Relaxed crystal structures

HfBr2Cl2 (P2/c), relaxed in r2SCAN+rVV10:
{"group": "P2/c", "cell": {"a": 6.295, "b": 7.888, "c": 6.172, "beta": 104.02}, "sites": [["Hf", "2e", 0, 0.1533, 0.25], ["Br", "4g", 0.2625, 0.355, 0.4723], ["Cl", "4g", 0.2236, 0.0997, 0.9775]]}

BeBrCl (C2/m), relaxed in r2SCAN+rVV10:
{"group": "I2/m", "cell": {"a": 10.21, "b": 5.371, "c": 5.275, "beta": 90.38}, "sites": [["Be", "4g", 0, 0.242, 0], ["Cl", "4i", 0.1058, 0, 0.2136], ["Br", "4i", 0.8792, 0.5, 0.2188]]}

BeBrCl (C2/m), relaxed in PBE+D3:
{"group": "I2/m", "cell": {"a": 10.299, "b": 5.355, "c": 5.333, "beta": 90.59}, "sites": [["Be", "4g", 0, 0.2422, 0], ["Cl", "4i", 0.1053, 0, 0.2118], ["Br", "4i", 0.8806, 0.5, 0.2171]]}

BeBrCl (Pmm2), relaxed in r2SCAN+rVV10:
{"group": "Pmm2", "cell": {"a": 3.398, "b": 3.496, "c": 5.458}, "sites": [["Be", "1a", 0, 0, 0], ["Cl", "1c", 0.5, 0, 0.2142], ["Br", "1b", 0, 0.5, 0.7566]]}

BeCl2 (P-4m2), relaxed in r2SCAN+rVV10:
{"group": "P-4m2", "cell": {"a": 3.318, "c": 5.288}, "sites": [["Be", "1a", 0, 0, 0], ["Cl", "2g", 0, 0.5, 0.2262]]}

BeBrCl (Cmmm), relaxed in r2SCAN+rVV10:
{"group": "Cmmm", "cell": {"a": 8.464, "b": 9.415, "c": 3.494}, "sites": [["Be", "4i", 0, 0.1389, 0], ["Cl", "4g", 0.1828, 0, 0], ["Br", "4j", 0, 0.2804, 0.5]]}

BeBrCl (Cmmm), relaxed in r2SCAN+rVV10:
{"group": "Cmmm", "cell": {"a": 9.132, "b": 8.825, "c": 3.4}, "sites": [["Be", "4i", 0, 0.1565, 0], ["Br", "4g", 0.1861, 0, 0], ["Cl", "4j", 0, 0.2884, 0.5]]}

BeBrCl (Cmc21), relaxed in r2SCAN+rVV10:
{"group": "Cmc2_1", "cell": {"a": 3.499, "b": 13.553, "c": 5.654}, "sites": [["Be", "4a", 0, 0.0739, 0.147], ["Cl", "4a", 0, 0.0626, 0.5064], ["Br", "4a", 0, 0.6619, 0.039]]}

BrCl (Cmcm), relaxed in vdW-DF2:
{"group": "Cmcm", "cell": {"a": 6.783, "b": 4.63, "c": 8.086}, "sites": [["Br", "4a", 0, 0, 0], ["Cl", "4c", 0, 0.3178, 0.25]]}

BrCl (Aem2), relaxed in r2SCAN+rVV10:
{"group": "Aem2", "cell": {"a": 8.374, "b": 6.576, "c": 4.08}, "sites": [["Br", "4c", 0.1339, 0.25, 0.136], ["Cl", "4c", 0.3583, 0.25, 0.8585]]}
